Relaxed crystal structures

Li2AgPS4 (Pmn21), relaxed in HSE06+D3:
{"group": "Pmn2_1", "cell": {"a": 7.603, "b": 6.373, "c": 6.243}, "sites": [["Li", "4b", 0.2544, 0.1913, 0.01], ["Ag", "2a", 0, 0.6524, 0.0192], ["P", "2a", 0, 0.3093, 0.5193], ["S", "2a", 0, 0.2907, 0.1937], ["S", "2a", 0, 0.6139, 0.6168], ["S", "4b", 0.2174, 0.1601, 0.6344]]}

Li3AgH4 (Pmn21), relaxed in HSE06+D3:
{"group": "Pmn2_1", "cell": {"a": 6.009, "b": 5.213, "c": 4.715}, "sites": [["Li", "4b", 0.2484, 0.1706, 0], ["Ag", "2a", 0, 0.6774, 0.003], ["Li", "2a", 0, 0.3495, 0.5003], ["H", "2a", 0, 0.3381, 0.1089], ["H", "2a", 0, 0.6775, 0.6139], ["H", "4b", 0.2433, 0.1629, 0.6096]]}

Na2CuAgH4 (Pmn21), relaxed in HSE06+D3:
{"group": "Pmn2_1", "cell": {"a": 6.141, "b": 5.473, "c": 5.372}, "sites": [["Na", "4b", 0.2487, 0.2518, 0], ["Ag", "2a", 0, 0.7212, 0.0104], ["Cu", "2a", 0, 0.2967, 0.5122], ["H", "2a", 0, 0.4562, 0.252], ["H", "2a", 0, 0.5163, 0.732], ["H", "4b", 0.2292, 0.1405, 0.558]]}

AgAlSi2P4 (Pmn21), relaxed in HSE06+D3:
{"group": "Pmn2_1", "cell": {"a": 7.328, "b": 6.63, "c": 6.23}, "sites": [["Si", "4b", 0.2512, 0.1536, 0], ["Ag", "2a", 0, 0.6571, -0.0159], ["Al", "2a", 0, 0.3246, 0.4993], ["P", "2a", 0, 0.3127, 0.1214], ["P", "2a", 0, 0.6668, 0.5981], ["P", "4b", 0.2474, 0.153, 0.64]]}

AgZn2AlS4 (Pmn21), relaxed in HSE06+D3:
{"group": "Pmn2_1", "cell": {"a": 7.717, "b": 6.549, "c": 6.299}, "sites": [["Zn", "4b", 0.2513, 0.1663, 0], ["Ag", "2a", 0, 0.6564, -0.0075], ["Al", "2a", 0, 0.3222, 0.502], ["S", "2a", 0, 0.3003, 0.1466], ["S", "2a", 0, 0.6524, 0.5965], ["S", "4b", 0.2337, 0.1649, 0.6312]]}

AgMg2AlS4 (Pmn21), relaxed in HSE06+D3:
{"group": "Pmn2_1", "cell": {"a": 7.966, "b": 6.682, "c": 6.393}, "sites": [["Mg", "4b", 0.252, 0.1737, 0], ["Ag", "2a", 0, 0.6625, -0.0024], ["Al", "2a", 0, 0.3224, 0.5006], ["S", "2a", 0, 0.3085, 0.1511], ["S", "2a", 0, 0.6425, 0.6022], ["S", "4b", 0.2297, 0.169, 0.6217]]}

AgMg2AlTe4 (Pmn21), relaxed in HSE06+D3:
{"group": "Pmn2_1", "cell": {"a": 8.93, "b": 7.558, "c": 7.271}, "sites": [["Mg", "4b", 0.2521, 0.1703, 0], ["Ag", "2a", 0, 0.656, -0.0006], ["Al", "2a", 0, 0.3261, 0.5032], ["Te", "2a", 0, 0.3183, 0.147], ["Te", "2a", 0, 0.6495, 0.6198], ["Te", "4b", 0.241, 0.1738, 0.622]]}

Ag2CdGeO4 (Pmn21), relaxed in HSE06+D3:
{"group": "Pmn2_1", "cell": {"a": 6.549, "b": 6.464, "c": 5.536}, "sites": [["Ag", "4b", 0.2667, 0.1326, 0], ["Cd", "2a", 0, 0.6311, -0.0218], ["Ge", "2a", 0, 0.3377, 0.4756], ["O", "2a", 0, 0.3367, 0.1599], ["O", "2a", 0, 0.5909, 0.587], ["O", "4b", 0.2202, 0.2089, 0.5769]]}

Ag2CdGeO4 (Pmn21), relaxed in r2SCAN:
{"group": "Pmn2_1", "cell": {"a": 6.579, "b": 6.544, "c": 5.522}, "sites": [["Ag", "4b", 0.2725, 0.1274, 0], ["Cd", "2a", 0, 0.6285, -0.0278], ["Ge", "2a", 0, 0.3379, 0.4676], ["O", "2a", 0, 0.3323, 0.1492], ["O", "2a", 0, 0.5908, 0.5755], ["O", "4b", 0.2201, 0.2113, 0.5725]]}

Ag2MgSiS4 (Pmn21), relaxed in r2SCAN:
{"group": "Pmn2_1", "cell": {"a": 7.558, "b": 7.019, "c": 6.529}, "sites": [["Ag", "4b", 0.2614, 0.1745, 0], ["Mg", "2a", 0, 0.6411, 0.0216], ["Si", "2a", 0, 0.3257, 0.5162], ["S", "2a", 0, 0.3326, 0.1905], ["S", "2a", 0, 0.604, 0.6452], ["S", "4b", 0.2311, 0.174, 0.6148]]}

Na5AgP2 (Pmn21), relaxed in r2SCAN:
{"group": "Pmn2_1", "cell": {"a": 8.768, "b": 7.867, "c": 5.285}, "sites": [["Na", "4b", 0.1827, 0.3834, 0.68], ["Na", "4b", 0.1621, 0.9558, 0.9778], ["Na", "2a", 0, 0.7351, 0.4965], ["Ag", "2a", 0, 0.3336, 0.2055], ["P", "2a", 0, 0.6078, -0.0016], ["P", "2a", 0, 0.086, 0.4819]]}

AgMg2GaSe4 (Pmn21), relaxed in HSE06+D3:
{"group": "Pmn2_1", "cell": {"a": 8.35, "b": 7.005, "c": 6.744}, "sites": [["Mg", "4b", 0.2521, 0.1735, 0], ["Ag", "2a", 0, 0.6609, 0.0001], ["Ga", "2a", 0, 0.323, 0.5019], ["Se", "2a", 0, 0.312, 0.1474], ["Se", "2a", 0, 0.6474, 0.611], ["Se", "4b", 0.2356, 0.1691, 0.6235]]}

LiAgGa2S4 (Pmn21), relaxed in r2SCAN:
{"group": "Pmn2_1", "cell": {"a": 7.437, "b": 6.996, "c": 6.371}, "sites": [["Ga", "4b", 0.2501, 0.1505, 0], ["Ag", "2a", 0, 0.6553, -0.0127], ["Li", "2a", 0, 0.3331, 0.4992], ["S", "2a", 0, 0.3125, 0.1178], ["S", "2a", 0, 0.6731, 0.592], ["S", "4b", 0.2422, 0.1467, 0.6409]]}
